Relaxed point defects in PCu3Se4 (I-42m)

Each is one defect in a periodic cell, named by the atoms that it adds and removes. Nearby atoms may have rearranged, and its site needn't be the most stable one. Unless it was free, the lattice is the bulk crystal's, which may come from another functional.

One Se vacancy (Cu18P6Se23, charge -2), loosely relaxed in r2SCAN:
47
Lattice="2.7487 -8.246 -5.412 2.7487 8.246 -5.412 8.246 -2.7487 5.412" pbc="T T T"
P 5.548 0.012 -10.739
Cu 5.462 -2.688 -8.12
Cu 8.62 -0.219 -7.813
Cu 5.312 3.129 -7.804
Se 4.075 -4.097 -6.79
Se 6.779 -1.218 -6.841
Se 4.254 1.331 -6.821
Cu 5.928 -5.127 -5.795
P 8.3 -2.68 -5.501
Cu 10.932 -0.094 -5.544
Cu 5.375 5.398 -5.514
P 2.794 -2.755 -5.389
P 8.231 2.714 -5.39
Cu 5.526 0.044 -5.316
Se 12.365 -4.138 -4.202
Se 7.015 -3.987 -4.077
Se 4.009 4.065 -4.08
Se 4.084 -1.401 -4.036
Se 9.617 -1.415 -4.044
Se 6.871 1.498 -4.002
Cu 11.111 -2.756 -2.756
Cu 5.604 -2.645 -2.755
Cu 10.963 2.604 -2.825
Cu 8.139 5.433 -2.761
Cu 8.374 -5.374 -2.74
Cu 2.61 -0.106 -2.719
Cu 8.254 0.02 -2.749
Cu 5.297 2.747 -2.593
Se 9.632 -9.824 -1.369
Se 6.917 -6.713 -1.383
Se 1.176 -1.409 -1.38
Se 4.303 -4.096 -1.342
Se 9.77 -4.126 -1.299
Se 6.846 -1.272 -1.277
Se 4.056 1.19 -1.326
Se 9.616 1.331 -1.327
Se 6.822 4.065 -1.336
P 10.976 -0.053 -0.063
P 5.476 -0.03 0.047
Cu 8.157 2.645 -0.009
Cu 8.27 -2.758 0.059
Se 9.682 -6.944 1.245
Se 6.805 -4.203 1.321
Se 4.051 -1.387 1.264
Se 9.631 -1.313 1.395
Se 6.818 1.292 1.414
Cu 8.192 -0.067 2.788

One Cu vacancy (Cu17P6Se24, charge -1), relaxed in r2SCAN:
47
Lattice="2.7487 -8.246 -5.412 2.7487 8.246 -5.412 8.246 -2.7487 5.412" pbc="T T T"
P 5.506 -0.014 -10.798
Cu 5.522 -2.722 -8.063
Cu 8.228 -0.033 -8.092
Cu 5.469 2.734 -8.071
Se 4.041 -4.065 -6.741
Se 6.96 -1.453 -6.654
Se 4.052 1.448 -6.651
Cu 5.5 -5.51 -5.417
P 2.749 -2.771 -5.362
P 8.26 -2.774 -5.445
Cu 10.978 -0.006 -5.414
Cu 5.499 5.493 -5.411
Se 4.065 -1.428 -4.181
Se 6.928 1.439 -4.212
Se 6.933 -4.07 -4.089
Se 9.571 -1.452 -4.069
Se 4.045 4.094 -4.066
Se 4.065 -6.928 -4.049
Se 12.422 -4.047 -4.04
Cu 5.46 -2.724 -2.763
Cu 2.767 -0.03 -2.767
Cu 8.245 0.059 -2.781
Cu 5.53 2.73 -2.785
Cu 8.25 -5.498 -2.706
Cu 10.982 2.753 -2.705
Cu 8.244 5.493 -2.707
Cu 10.997 -2.718 -2.647
Se 6.813 -1.285 -1.391
Se 4.198 1.3 -1.37
Se 9.685 -9.706 -1.313
Se 6.804 -6.795 -1.341
Se 4.212 -4.179 -1.342
Se 9.696 -4.224 -1.328
Se 1.316 -1.297 -1.345
Se 9.65 1.332 -1.331
Se 6.829 4.137 -1.348
P 5.513 -5.489 0.026
Cu 8.272 -2.72 -0.038
P 5.507 -0.005 -0.026
P 11.001 0.014 -0.033
Cu 8.253 2.752 0.023
Se 9.645 -6.843 1.35
Se 6.853 -4.133 1.317
Se 4.183 -1.305 1.328
Se 9.673 -1.286 1.317
Se 6.808 1.306 1.342
Cu 8.233 -0.011 2.714

One P vacancy (Cu18P5Se24, charge -3), relaxed in r2SCAN:
47
Lattice="2.7487 -8.246 -5.412 2.7487 8.246 -5.412 8.246 -2.7487 5.412" pbc="T T T"
Cu 5.297 -2.704 -8.187
Se 6.931 -1.459 -6.844
Se 4.065 1.415 -6.846
Se 4.045 -4.085 -6.72
Cu 5.53 0.003 -5.502
Cu 5.408 5.51 -5.457
P 2.766 -2.773 -5.395
P 8.258 -2.73 -5.423
P 2.764 2.706 -5.426
Cu 5.483 -5.556 -5.318
Se 12.518 -3.974 -4.225
Se 4.072 -6.934 -4.123
Se 6.908 -4.087 -4.092
Se 4.117 -1.403 -4.102
Se 6.914 1.427 -4.081
Se 9.62 -1.427 -4.049
Se 4.03 4.086 -4.039
Cu 11.047 -2.923 -2.779
Cu 5.466 -8.145 -2.734
Cu 2.874 -5.527 -2.74
Cu 8.249 -5.492 -2.697
Cu 5.497 -2.775 -2.696
Cu 2.693 -0.098 -2.715
Cu 8.275 -0.013 -2.697
Cu 5.475 2.763 -2.696
Se 9.7 -9.701 -1.326
Se 6.85 -6.829 -1.295
Se 4.166 -4.173 -1.27
Se 9.661 -4.175 -1.271
Se 1.31 -1.326 -1.328
Se 6.83 -1.341 -1.321
Se 4.19 1.272 -1.342
Se 9.712 1.299 -1.318
Se 6.816 4.213 -1.338
Cu 8.31 -8.312 -0.061
P 5.524 -5.5 0.015
P 5.478 -0.014 0.029
Cu 8.221 -2.754 0.094
Cu 8.34 2.821 0.102
Se 9.698 -6.847 1.34
Se 4.101 -1.32 1.328
Se 6.839 1.391 1.283
Se 6.784 -4.197 1.441
Se 9.656 -1.281 1.403
Cu 8.347 -5.471 2.717
Cu 5.512 -2.613 2.725
Cu 8.096 0.002 2.719

One P vacancy (Cu18P5Se24, charge -2, atomic moments summing to 0.8 μB), relaxed in r2SCAN:
47
Lattice="2.7487 -8.246 -5.412 2.7487 8.246 -5.412 8.246 -2.7487 5.412" pbc="T T T"
Cu 5.345 -2.711 -8.215
Se 6.946 -1.443 -6.852
Se 4.074 1.417 -6.856
Se 4.056 -4.057 -6.739
Cu 5.524 0.001 -5.509
P 2.767 -2.75 -5.394
P 8.259 -2.725 -5.427
P 2.758 2.7 -5.422
P 8.271 2.743 -5.386
Cu 5.458 -5.533 -5.318
Se 4.032 -6.94 -4.175
Se 12.489 -4.008 -4.233
Se 6.917 -4.072 -4.099
Se 4.119 -1.397 -4.09
Se 9.61 -1.424 -4.054
Se 6.916 1.421 -4.086
Se 4.045 4.071 -4.054
Cu 5.446 -8.128 -2.782
Cu 11.043 -2.9 -2.788
Cu 2.879 -5.528 -2.748
Cu 8.244 -5.488 -2.7
Cu 5.507 -2.767 -2.696
Cu 2.708 -0.099 -2.684
Cu 8.274 -0.003 -2.694
Cu 5.477 2.751 -2.696
Se 9.692 -9.709 -1.296
Se 6.835 -6.825 -1.311
Se 4.181 -4.176 -1.279
Se 9.669 -4.172 -1.284
Se 1.301 -1.329 -1.309
Se 6.832 -1.335 -1.316
Se 4.185 1.286 -1.317
Se 9.715 1.297 -1.313
Se 6.808 4.198 -1.33
Cu 8.302 -8.293 -0.055
Cu 2.674 -2.739 -0.065
P 5.483 -0.024 0.025
Cu 8.231 -2.756 0.094
Cu 8.287 2.79 0.113
Se 9.715 -6.833 1.341
Se 4.119 -1.31 1.332
Se 6.828 1.35 1.326
Se 6.782 -4.189 1.436
Se 9.662 -1.294 1.416
Cu 8.345 -5.472 2.715
Cu 5.504 -2.631 2.755
Cu 8.124 -0.014 2.762

One interstitial Se atom (Cu18P6Se25, charge -2), loosely relaxed in r2SCAN:
49
Lattice="2.7487 -8.246 -5.412 2.7487 8.246 -5.412 8.246 -2.7487 5.412" pbc="T T T"
P 5.51 -0.018 -10.803
Cu 5.632 -2.748 -8.13
Cu 8.149 0.156 -7.982
Se 6.981 -1.433 -6.676
Se 4.111 1.463 -6.715
Se 4.254 -3.993 -6.629
Cu 5.354 -5.665 -5.399
P 8.337 -2.799 -5.441
P 2.842 -2.663 -5.437
P 2.781 2.73 -5.37
P 8.245 2.782 -5.374
Cu 5.534 0.024 -5.349
Cu 5.434 5.491 -5.31
Se 9.911 -1.447 -4.378
Se 6.996 -4.198 -4.281
Se 3.964 -6.886 -3.974
Se 12.485 -4.11 -4.044
Se 4.105 -1.405 -4.011
Se 7.034 1.38 -4.012
Se 4.137 3.977 -4.02
Se 9.626 -6.645 -3.679
Cu 8.642 -0.04 -2.995
Cu 5.501 -2.933 -2.874
Cu 2.694 -5.356 -2.654
Cu 11.067 -2.73 -2.714
Cu 2.691 0.009 -2.737
Cu 8.217 5.542 -2.678
Cu 5.543 2.608 -2.634
Cu 8.245 -5.159 -2.499
Se 7.419 -1.864 -2.046
Se 9.842 -9.68 -1.45
Se 6.821 -6.668 -1.353
Se 6.873 4.113 -1.351
Se 4.189 -4.139 -1.28
Se 1.313 -1.334 -1.312
Se 4.046 1.316 -1.3
Se 9.73 1.309 -1.316
Se 9.709 -3.939 -1.136
P 4.791 -0.74 -0.538
Cu 8.461 -8.102 -0.23
Se 6.904 -0.232 -0.116
Cu 8.046 -2.52 0.126
Cu 8.251 2.717 0.143
Se 9.706 -6.727 1.279
Se 6.8 -4.117 1.377
Se 9.681 -1.224 1.392
Se 3.961 -1.3 1.529
Cu 8.24 -5.483 2.69
Cu 8.372 0.207 2.839

One interstitial Se atom (Cu18P6Se25, charge -1, atomic moments summing to 0.8 μB), loosely relaxed in r2SCAN:
49
Lattice="2.7487 -8.246 -5.412 2.7487 8.246 -5.412 8.246 -2.7487 5.412" pbc="T T T"
Cu 5.627 -2.745 -8.152
Cu 5.44 2.86 -8.059
Cu 8.153 0.149 -7.983
Se 6.968 -1.428 -6.685
Se 4.102 1.443 -6.71
Se 4.254 -3.969 -6.626
P 8.356 -2.768 -5.466
Cu 5.353 -5.638 -5.383
P 2.851 -2.686 -5.386
P 2.78 2.727 -5.378
Cu 5.529 0.02 -5.343
Cu 5.425 5.482 -5.315
Se 9.912 -1.455 -4.369
Se 6.994 -4.18 -4.285
Se 12.49 -4.099 -4.068
Se 3.972 -6.887 -3.977
Se 4.111 -1.396 -3.984
Se 7.031 1.385 -4.021
Se 4.129 3.971 -4.023
Se 9.612 -6.65 -3.724
Cu 8.621 -0.051 -2.991
Cu 5.495 -2.955 -2.859
Cu 11.068 -2.751 -2.715
Cu 2.696 0.044 -2.724
Cu 5.539 2.611 -2.642
Cu 8.256 -5.126 -2.526
Se 7.437 -1.921 -2.032
Se 9.824 -9.669 -1.441
Se 6.83 -6.668 -1.364
Se 6.87 4.118 -1.362
Se 4.185 -4.167 -1.272
Se 1.321 -1.323 -1.311
Se 4.051 1.338 -1.279
Se 9.725 1.304 -1.325
Se 9.755 -3.977 -1.118
P 4.76 -0.739 -0.542
Cu 8.439 -8.097 -0.223
Se 6.889 -0.233 -0.174
P 5.513 -5.468 0.045
P 0.021 -0.005 0.01
Cu 8.087 -2.525 0.148
Cu 8.254 2.707 0.119
Se 9.702 -6.744 1.302
Se 6.808 -4.12 1.389
Se 9.677 -1.196 1.414
Se 3.956 -1.307 1.52
Cu 8.246 -5.482 2.701
Cu 5.471 -2.697 2.723
Cu 8.349 0.245 2.849

One interstitial Cu atom (Cu19P6Se24, charge +1), relaxed in r2SCAN:
49
Lattice="2.7487 -8.246 -5.412 2.7487 8.246 -5.412 8.246 -2.7487 5.412" pbc="T T T"
Cu 5.554 -2.685 -8.025
Se 4.117 1.384 -6.806
Se 4.038 -4.043 -6.724
Se 6.986 -1.398 -6.717
P 2.813 2.667 -5.461
P 2.762 -8.222 -5.421
Cu 5.512 -5.499 -5.408
P 8.247 -2.742 -5.38
Cu 5.5 -0.002 -5.402
Cu 10.968 0.021 -5.39
P 8.226 2.758 -5.397
Se 4.06 -6.898 -4.086
Se 6.906 -4.046 -4.074
Se 12.439 -4.026 -4.055
Se 4.06 -1.415 -4.064
Se 9.553 -1.418 -4.052
Se 6.912 1.448 -4.068
Se 4.07 4.056 -4.076
Cu 5.49 -8.192 -2.727
Cu 2.755 -5.468 -2.726
Cu 8.211 -5.454 -2.671
Cu 10.957 -2.753 -2.705
Cu 5.471 -2.743 -2.695
Cu 2.745 -0.003 -2.691
Cu 8.223 0.018 -2.694
Cu 5.483 2.749 -2.689
Cu 10.949 2.765 -2.695
Se 9.648 -9.688 -1.312
Se 6.782 -6.786 -1.317
Se 4.168 -4.178 -1.32
Se 9.661 -4.168 -1.31
Se 1.289 -1.302 -1.334
Se 6.782 -1.296 -1.334
Se 4.176 1.309 -1.334
Se 9.711 1.268 -1.315
Se 6.784 4.216 -1.347
P 10.956 -5.465 0.039
Cu 2.744 -2.727 0.004
Cu 8.2 -2.74 0.008
P 5.47 -0.006 -0.01
Cu 8.146 2.854 0.068
Se 4.158 -1.287 1.336
Se 9.675 -1.34 1.325
Se 9.644 -6.792 1.354
Se 6.784 -4.163 1.354
Se 6.758 1.339 1.367
Cu 9.658 1.394 1.364
Cu 5.476 -2.723 2.697
Cu 8.193 -0.028 2.742

One interstitial P atom (Cu18P7Se24, charge +3), loosely relaxed in r2SCAN:
49
Lattice="2.7487 -8.246 -5.412 2.7487 8.246 -5.412 8.246 -2.7487 5.412" pbc="T T T"
Cu 5.509 -2.782 -8.125
Cu 8.143 0.038 -8.068
Se 3.997 -4.033 -6.804
Se 4.242 1.435 -6.815
Se 6.963 -1.517 -6.74
Cu 5.403 -5.465 -5.458
P 8.287 -2.784 -5.399
P 13.728 -2.756 -5.404
Cu 5.623 -0.003 -5.426
Cu 10.97 -0.031 -5.441
P 3.065 2.725 -5.441
P 8.25 2.757 -5.386
Cu 5.504 5.504 -5.371
Se 4.096 -1.414 -4.161
Se 4.052 -6.919 -4.099
Se 6.922 -4.12 -4.138
Se 12.444 -4.083 -4.078
Se 9.567 -1.428 -4.062
Se 6.984 1.426 -4.045
Se 4.164 4.058 -4.01
Cu 5.357 -2.928 -2.861
Cu 2.817 -5.386 -2.801
Cu 11.067 -2.702 -2.747
Cu 2.82 -0.26 -2.6
Cu 8.272 -0.025 -2.563
Cu 5.556 2.704 -2.647
Cu 8.209 5.529 -2.647
Cu 8.131 -5.301 -2.514
Se 6.603 -1.373 -1.455
Se 4.071 1.324 -1.367
Se 9.941 1.337 -1.424
Se 9.694 -9.687 -1.338
Se 6.774 -6.806 -1.319
Se 4.16 -4.177 -1.288
Se 9.721 -4.079 -1.337
Se 1.266 -1.384 -1.287
Se 6.862 4.141 -1.288
P 10.972 -5.475 -0.055
Cu 8.207 -2.615 -0.02
P 5.228 -0.013 0.002
Cu 8.316 2.581 0.036
P 8.245 0.038 0.056
Se 9.658 -6.807 1.251
Se 6.76 -4.08 1.314
Se 9.796 -1.408 1.414
Se 4.072 -1.301 1.411
Se 6.63 1.405 1.435
Cu 8.335 -5.325 2.481
Cu 8.219 -0.014 2.597

One interstitial P atom (Cu18P7Se24, charge +1), loosely relaxed in r2SCAN:
49
Lattice="2.7487 -8.246 -5.412 2.7487 8.246 -5.412 8.246 -2.7487 5.412" pbc="T T T"
P 5.533 0.007 -10.74
Cu 5.494 -2.815 -8.11
Cu 8.133 -0.018 -8.07
Se 4.084 1.444 -6.795
Se 4.029 -4.087 -6.742
Se 6.893 -1.493 -6.718
Cu 5.562 -5.544 -5.478
P 8.129 2.637 -5.453
P 8.255 -2.754 -5.414
Cu 5.439 -0.035 -5.43
P 2.872 2.797 -5.44
Cu 10.832 0.141 -5.272
Se 4.089 -6.876 -4.076
Se 6.925 -4.069 -4.126
Se 4.02 -1.437 -4.075
Se 6.828 1.377 -4.089
Se 4.135 4.113 -4.09
Se 12.465 -4.056 -4.033
Se 9.555 -1.458 -4.048
Cu 5.464 -2.783 -2.767
Cu 8.275 0.054 -2.764
Cu 2.751 -5.472 -2.741
Cu 8.211 -5.42 -2.65
Cu 10.993 -2.773 -2.699
Cu 2.845 0.078 -2.653
Cu 5.453 2.736 -2.665
Cu 10.945 2.812 -2.685
Se 6.833 -1.329 -1.517
Se 6.755 -6.821 -1.385
Se 4.169 -4.194 -1.36
Se 1.28 -1.226 -1.384
Se 6.831 4.206 -1.388
Se 9.666 -4.147 -1.289
Se 9.719 1.303 -1.339
Se 4.309 1.243 -1.246
Se 9.591 -9.62 -1.067
Cu 2.685 -2.739 -0.09
Cu 8.348 2.843 -0.059
P 10.956 -5.502 0.024
Cu 8.2 -2.685 0.003
P 5.729 -0.17 0.197
Se 6.687 -4.311 1.283
Se 3.939 -1.306 1.291
Se 9.825 -1.225 1.325
Se 6.872 1.591 1.335
Se 9.635 -6.766 1.375
P 6.988 -1.478 1.49
Cu 5.421 -2.593 2.68
Cu 8.077 0.064 2.742

One interstitial P atom (Cu18P7Se24, charge +2, atomic moments summing to 0.8 μB), loosely relaxed in r2SCAN:
49
Lattice="2.7487 -8.246 -5.412 2.7487 8.246 -5.412 8.246 -2.7487 5.412" pbc="T T T"
Cu 5.555 -2.804 -8.153
Cu 8.227 -0.018 -8.106
Se 4.337 1.471 -6.93
Se 4.02 -4.003 -6.79
Se 6.981 -1.511 -6.754
Cu 5.439 -5.462 -5.485
Cu 5.638 0.042 -5.486
P 3.145 2.724 -5.514
P 8.304 -2.786 -5.412
Cu 10.905 0.004 -5.383
P 8.219 2.726 -5.407
Se 4.127 -6.97 -4.152
Se 4.091 -1.361 -4.201
Se 6.926 -4.105 -4.147
Se 12.463 -4.076 -4.056
Se 4.227 4.109 -4.094
Se 9.546 -1.446 -4.033
Se 6.975 1.409 -4.042
Se 9.44 -6.726 -3.885
Cu 2.938 -5.389 -2.914
Cu 5.355 -2.883 -2.924
Cu 11.082 -2.694 -2.725
Cu 5.543 2.734 -2.691
Cu 8.182 5.464 -2.673
Cu 2.809 -0.287 -2.586
Cu 8.268 -0.046 -2.562
Cu 8.143 -5.238 -2.482
Se 6.549 -1.337 -1.514
Se 4.052 1.339 -1.434
Se 9.923 1.271 -1.391
Se 9.582 -9.718 -1.262
Se 6.779 -6.798 -1.341
Se 4.18 -4.165 -1.338
Se 9.7 -4 -1.282
Se 1.228 -1.407 -1.314
Se 6.858 4.105 -1.263
P 10.966 -5.437 -0.06
P 5.273 0.023 -0.067
Cu 2.805 -2.703 -0.023
Cu 8.008 -2.524 0.037
P 10.97 5.482 -0.001
Cu 8.39 2.527 0.105
P 8.244 -0.08 0.372
Se 9.691 -6.806 1.248
Se 6.736 -4.156 1.315
Se 4.134 -1.312 1.341
Se 9.584 -1.484 1.568
Cu 8.285 -5.432 2.516
Cu 8.096 0.009 2.757

Se in place of one Cu atom (Cu17P6Se25, charge +1), loosely relaxed in r2SCAN:
48
Lattice="2.7487 -8.246 -5.412 2.7487 8.246 -5.412 8.246 -2.7487 5.412" pbc="T T T"
P 5.501 0.001 -10.772
Cu 5.538 -2.793 -8.075
Cu 8.283 0.019 -8.06
Cu 5.539 2.725 -8.051
Se 7.109 -1.586 -6.76
Se 3.837 1.588 -6.823
Se 4.052 -4.109 -6.75
Se 4.913 -0.342 -5.493
Cu 5.508 -5.563 -5.427
P 8.346 -2.85 -5.416
Cu 10.939 -0.082 -5.363
Se 7.056 1.565 -4.228
Se 6.914 -4.083 -4.121
Se 4.116 4.097 -4.067
Se 4.09 -6.934 -4.026
Se 12.47 -4.068 -4.011
Se 9.523 -1.477 -4.029
Se 3.777 -1.625 -3.927
Cu 8.233 -5.507 -2.765
Cu 8.253 0.126 -2.787
Cu 5.603 2.733 -2.774
Cu 10.932 -2.837 -2.724
Cu 5.563 -2.722 -2.728
Cu 2.687 0.127 -2.611
Se 6.841 -1.233 -1.41
Se 4.26 1.335 -1.363
Se 6.916 4.126 -1.361
Se 9.687 -9.687 -1.277
Se 6.87 -6.783 -1.307
Se 9.652 -4.25 -1.336
Se 4.247 -4.145 -1.335
Se 1.3 -1.293 -1.3
Se 9.643 1.41 -1.349
P 10.843 -5.692 -0.053
Cu 8.293 -2.653 -0.087
P 5.642 -5.389 0.01
Cu 2.804 -2.697 0
P 5.529 0.005 -0.014
P 10.935 0.154 0.046
Cu 8.273 2.772 0.06
Se 6.932 -4.031 1.301
Se 4.207 -1.28 1.347
Se 9.68 -1.276 1.302
Se 6.833 1.303 1.342
Se 9.595 -6.908 1.396
Cu 8.231 -5.432 2.685
Cu 5.544 -2.72 2.697
Cu 8.229 -0.041 2.706

Cu in place of one Se atom (Cu19P6Se23, charge +1), relaxed in r2SCAN:
48
Lattice="2.7487 -8.246 -5.412 2.7487 8.246 -5.412 8.246 -2.7487 5.412" pbc="T T T"
Cu 5.446 -2.762 -8.151
Cu 8.395 -0.044 -7.975
Cu 5.48 2.894 -7.968
Se 4.045 -4.113 -6.762
Se 6.889 -1.433 -6.802
Se 4.078 1.399 -6.809
Cu 5.707 -5.31 -5.552
Cu 10.972 -0.029 -5.453
P 2.812 -8.209 -5.363
P 2.787 -2.759 -5.408
P 8.257 -2.717 -5.43
Cu 5.512 0.022 -5.449
P 2.759 2.728 -5.418
P 8.23 2.744 -5.357
Cu 5.439 5.466 -5.435
Cu 4.108 -6.914 -4.111
Se 12.423 -4.076 -4.145
Se 4.09 -1.427 -4.095
Se 9.556 -1.414 -4.074
Se 6.887 1.436 -4.051
Se 4.056 4.048 -4.079
Se 6.97 -4 -4.036
Cu 11.019 -2.773 -2.781
Cu 2.69 -0.084 -2.758
Cu 8.309 -5.446 -2.695
Cu 5.526 -2.681 -2.708
Cu 8.236 0.002 -2.701
Cu 11.007 2.668 -2.745
Cu 8.2 5.491 -2.713
Cu 5.414 2.723 -2.641
Se 9.683 -9.716 -1.349
Se 6.84 -6.74 -1.346
Se 9.739 -4.178 -1.31
Se 4.25 -4.139 -1.322
Se 1.274 -1.337 -1.347
Se 6.796 -1.281 -1.292
Se 4.096 1.241 -1.324
Se 9.698 1.277 -1.331
Se 6.767 4.186 -1.338
Cu 8.253 -2.754 0.022
P 5.475 0.001 0.028
Cu 8.227 2.723 -0.036
Se 9.718 -6.889 1.301
Se 4.099 -1.32 1.316
Se 9.681 -1.31 1.331
Se 6.79 1.336 1.335
Se 6.814 -4.193 1.351
Cu 8.186 -0.024 2.668

Cu in place of one Se atom (Cu19P6Se23, charge -1), loosely relaxed in r2SCAN:
48
Lattice="2.7487 -8.246 -5.412 2.7487 8.246 -5.412 8.246 -2.7487 5.412" pbc="T T T"
Cu 5.841 0.423 -8.675
Cu 5.408 -2.586 -8.184
Se 6.702 -1.061 -6.971
Se 4.405 1.272 -6.897
Se 4.092 -4.047 -6.778
Cu 5.901 -5.129 -5.723
P 2.816 -2.734 -5.381
P 8.285 -2.72 -5.445
Cu 10.947 -0.092 -5.405
P 8.241 2.735 -5.355
Cu 5.389 5.438 -5.41
Cu 5.546 0.018 -5.184
Se 12.212 -4.282 -4.353
Se 3.937 4.095 -4.067
Se 7.067 -4.05 -4.007
Se 9.635 -1.522 -4.01
Se 4.088 -1.433 -3.977
Se 6.905 1.514 -3.944
Cu 11.244 -2.805 -2.795
Cu 8.26 -0.063 -2.781
Cu 11.007 2.62 -2.768
Cu 5.603 -2.726 -2.704
Cu 2.596 -0.052 -2.749
Cu 8.16 5.478 -2.747
Cu 5.687 -8.196 -2.583
Cu 8.394 -5.424 -2.607
Cu 2.789 -5.283 -2.58
Cu 5.247 2.773 -2.627
Se 1.234 -1.388 -1.365
Se 9.631 1.265 -1.353
Se 6.751 4.121 -1.358
Se 9.618 -9.766 -1.348
Se 6.9 -6.735 -1.284
Se 4.278 -4.107 -1.274
Se 9.826 -4.106 -1.291
Se 6.826 -1.282 -1.278
Se 4.057 1.211 -1.318
Cu 8.017 2.521 -0.159
P 5.455 -0.04 0.04
P 10.952 -0.031 -0.042
P 10.913 5.401 0.031
Cu 8.276 -2.759 0.06
Se 9.751 -6.905 1.278
Se 4.046 -1.323 1.323
Se 6.822 -4.201 1.363
Se 9.606 -1.247 1.387
Se 6.762 1.271 1.401
Cu 8.189 -0.013 2.813

Cu in place of one Se atom (Cu19P6Se23, charge -3), loosely relaxed in r2SCAN:
48
Lattice="2.7487 -8.246 -5.412 2.7487 8.246 -5.412 8.246 -2.7487 5.412" pbc="T T T"
Cu 5.869 0.567 -8.714
Cu 5.428 -2.581 -8.151
Se 6.672 -0.932 -7.014
Se 4.37 1.345 -6.902
Se 4.061 -4.011 -6.774
Cu 5.987 -4.901 -5.802
P 2.789 -2.698 -5.371
P 8.343 -2.616 -5.441
P 8.266 2.512 -5.35
Cu 5.454 5.297 -5.43
Cu 5.515 0.092 -5.149
Se 12.193 -4.271 -4.323
Se 7.142 -3.951 -4.014
Se 4.106 -1.422 -3.975
Se 9.674 -1.346 -4.048
Se 3.933 4.076 -4.025
Se 6.563 1.583 -3.683
Cu 8.139 0.024 -2.888
Cu 8.6 -5.394 -2.821
Cu 11.211 -2.707 -2.836
Cu 11.031 2.587 -2.799
Cu 5.617 -2.718 -2.689
Cu 2.611 -0.103 -2.685
Cu 8.19 5.331 -2.747
Cu 5.792 -8.279 -2.602
Cu 2.771 -5.195 -2.546
Cu 4.954 2.732 -2.298
Se 7.066 -6.678 -1.577
Se 9.639 1.226 -1.416
Se 6.685 4.109 -1.35
Se 9.611 -9.853 -1.348
Se 4.371 -4.172 -1.274
Se 9.822 -4.04 -1.322
Se 1.245 -1.474 -1.318
Se 6.861 -1.297 -1.278
Se 3.792 1.159 -1.017
Cu 8.201 -8.249 -0.191
Cu 8.077 2.544 -0.216
Cu 8.246 -2.787 0.043
P 10.91 -0.046 -0.003
P 5.46 -0.114 0.081
P 10.922 5.369 0.056
Se 9.735 -6.938 1.228
Se 6.848 -4.269 1.314
Se 4.085 -1.477 1.341
Se 6.907 1.191 1.334
Se 9.587 -1.33 1.428
Cu 8.216 -0.09 2.892

Cu in place of one P atom (Cu19P5Se24, charge -2), loosely relaxed in r2SCAN:
48
Lattice="2.7487 -8.246 -5.412 2.7487 8.246 -5.412 8.246 -2.7487 5.412" pbc="T T T"
Cu 5.507 0.006 -10.788
Cu 5.386 -2.779 -8.087
Cu 8.248 0.028 -8.084
Se 6.94 -1.478 -6.797
Se 4.051 1.448 -6.814
Se 4.035 -4.129 -6.708
Cu 5.528 0.011 -5.499
P 2.765 -2.786 -5.395
P 8.276 -2.745 -5.409
Cu 5.501 -5.544 -5.34
Se 6.927 -4.071 -4.089
Se 4.131 -1.422 -4.124
Se 6.901 1.44 -4.091
Se 4.048 4.112 -4.061
Se 4.137 -6.888 -4.012
Se 12.369 -4.098 -4.017
Se 9.608 -1.414 -4.046
Cu 2.75 -0.073 -2.764
Cu 2.836 -5.485 -2.69
Cu 8.246 -5.502 -2.706
Cu 5.507 -2.762 -2.704
Cu 10.952 -2.83 -2.666
Cu 8.254 0.009 -2.71
Cu 5.467 2.769 -2.711
Se 9.677 -9.663 -1.416
Se 1.312 -1.325 -1.439
Se 4.173 1.29 -1.356
Se 6.822 4.21 -1.361
Se 6.847 -6.822 -1.3
Se 4.188 -4.153 -1.277
Se 6.826 -1.323 -1.327
Se 9.697 1.333 -1.349
Se 9.636 -4.209 -1.249
Cu 2.649 -2.714 -0.067
Cu 8.296 -8.313 -0.049
P 5.513 -5.497 0.008
P 5.469 -0.006 0.007
P 10.998 0.002 -0.016
Cu 8.299 2.805 0.014
Cu 8.222 -2.739 0.086
Se 9.698 -6.873 1.326
Se 4.08 -1.313 1.3
Se 6.811 1.385 1.259
Se 6.775 -4.175 1.408
Se 9.679 -1.277 1.378
Cu 8.302 -5.498 2.64
Cu 5.481 -2.64 2.676
Cu 8.141 0.029 2.653

Cu in place of one P atom (Cu19P5Se24, charge -1, atomic moments summing to 0.8 μB), loosely relaxed in r2SCAN:
48
Lattice="2.7487 -8.246 -5.412 2.7487 8.246 -5.412 8.246 -2.7487 5.412" pbc="T T T"
Cu 5.509 0.01 -10.779
Cu 5.408 -2.781 -8.122
Se 6.95 -1.452 -6.818
Se 4.058 1.442 -6.829
Se 4.031 -4.096 -6.731
Cu 5.518 0.012 -5.505
Cu 5.421 5.496 -5.477
Cu 5.512 -5.486 -5.376
P 2.756 -2.757 -5.392
P 8.274 -2.727 -5.421
P 8.264 2.752 -5.386
Se 4.144 -6.845 -4.059
Se 12.359 -4.144 -4.078
Se 6.95 -4.04 -4.09
Se 4.12 -1.408 -4.111
Se 9.599 -1.408 -4.053
Se 6.907 1.429 -4.096
Se 4.056 4.087 -4.064
Cu 5.506 -8.192 -2.731
Cu 2.838 -5.476 -2.698
Cu 8.244 -5.489 -2.697
Cu 10.985 -2.828 -2.723
Cu 5.512 -2.748 -2.709
Cu 2.744 -0.067 -2.732
Cu 8.244 0.003 -2.704
Cu 5.475 2.75 -2.711
Se 9.652 -9.656 -1.384
Se 1.328 -1.347 -1.393
Se 6.832 -6.809 -1.309
Se 4.207 -4.156 -1.286
Se 9.657 -4.18 -1.272
Se 6.819 -1.323 -1.314
Se 4.17 1.297 -1.339
Se 9.69 1.305 -1.332
Se 6.809 4.193 -1.348
Cu 8.276 -8.279 -0.037
P 5.466 -0.017 0.007
P 10.997 -0.017 -0.01
Cu 8.235 2.744 0.02
Cu 8.221 -2.748 0.09
Se 9.699 -6.851 1.334
Se 4.102 -1.322 1.298
Se 6.785 1.348 1.299
Se 6.788 -4.183 1.428
Se 9.673 -1.294 1.385
Cu 8.302 -5.512 2.695
Cu 5.47 -2.666 2.708
Cu 8.151 0.016 2.679
